Relaxed structures: Zn0.5Cd0.5Se/Zn0.5625Mg0.4375Se on InP(001)

Each layer is strained to the substrate's lattice, and an alloy is one quasirandom cell.

A superlattice of the two layers (Cd12Mg11Se48Zn25), relaxed in r2SCAN:
96
Lattice="8.3226 0 0 0 8.3226 0 0 0 34.4561" pbc="T T T"
Zn 0.038 0.03 0.822
Cd 4.117 0.032 0.828
Cd 0.045 4.124 0.809
Cd 4.117 4.121 0.82
Se 6.359 0.119 2.231
Se 6.245 4.055 2.362
Se 1.958 8.321 2.352
Se 2.078 4.165 2.482
Zn 2.046 2.046 3.747
Zn 6.285 2.047 3.741
Zn 2.046 6.279 3.759
Cd 6.294 6.289 3.752
Se 4.165 1.96 5.019
Se 0.004 2.079 5.145
Se 4.052 6.351 5.147
Se 0.127 6.239 5.274
Zn 0.036 0.036 6.538
Zn 4.126 0.036 6.53
Cd 4.118 4.114 6.549
Zn 0.036 4.119 6.55
Se 6.242 0.003 7.806
Se 2.081 0.122 7.93
Se 6.358 4.161 7.943
Se 1.957 4.05 8.068
Zn 2.047 2.04 9.463
Cd 6.296 2.032 9.488
Cd 2.038 6.294 9.467
Cd 6.294 6.294 9.48
Se 4.047 2.072 10.87
Se 0.134 1.946 11.009
Se 4.163 6.242 11.011
Se 0.007 6.358 11.15
Cd 0.045 4.108 12.527
Cd 4.108 4.109 12.537
Zn 0.041 0.035 12.557
Cd 4.11 0.044 12.556
Se 6.352 0.131 13.957
Se 1.962 0.003 14.098
Se 6.241 4.042 14.071
Se 2.073 4.16 14.207
Zn 2.049 2.051 15.491
Zn 6.274 2.051 15.48
Zn 2.047 6.273 15.488
Cd 6.277 6.284 15.458
Se 4.164 2.009 16.781
Se 8.321 2.085 16.883
Se 4.053 6.308 16.889
Se 0.107 6.238 16.988
Zn 4.13 0.033 18.232
Mg 4.139 4.129 18.241
Zn 0.027 0.03 18.265
Zn 0.028 4.128 18.294
Se 6.231 8.32 19.547
Se 2.087 0.077 19.635
Se 6.285 4.159 19.641
Se 2.04 4.095 19.721
Zn 2.064 2.05 21.096
Mg 6.244 2.038 21.068
Mg 2.072 6.281 21.089
Mg 6.246 6.277 21.078
Se 0.051 2.023 22.503
Se 4.099 2.028 22.493
Se 4.161 6.296 22.56
Se 8.319 6.299 22.567
Zn 0.023 0.025 23.928
Zn 4.134 0.027 23.932
Mg 0.017 4.141 23.952
Mg 4.14 4.14 23.954
Se 2.07 0.001 25.326
Se 6.247 0.071 25.257
Se 6.241 4.108 25.386
Se 2.077 4.161 25.445
Zn 2.068 2.047 26.729
Zn 6.256 2.047 26.723
Zn 2.064 6.274 26.736
Mg 6.248 6.289 26.728
Se 4.162 2.015 28.051
Se 0 2.068 28.093
Se 4.095 6.304 28.116
Se 0.061 6.249 28.154
Zn 0.026 0.02 29.475
Zn 4.137 0.023 29.476
Zn 0.025 4.137 29.474
Mg 4.142 4.139 29.488
Se 2.078 0.057 30.85
Se 6.246 8.314 30.785
Se 2.009 4.103 30.922
Se 6.314 4.162 30.857
Mg 6.281 2.049 32.285
Zn 2.043 2.052 32.28
Mg 2.044 6.267 32.315
Mg 6.281 6.265 32.31
Se 4.096 2.078 33.625
Se 0.074 1.962 33.748
Se 4.162 6.239 33.718
Se 0.003 6.355 33.841
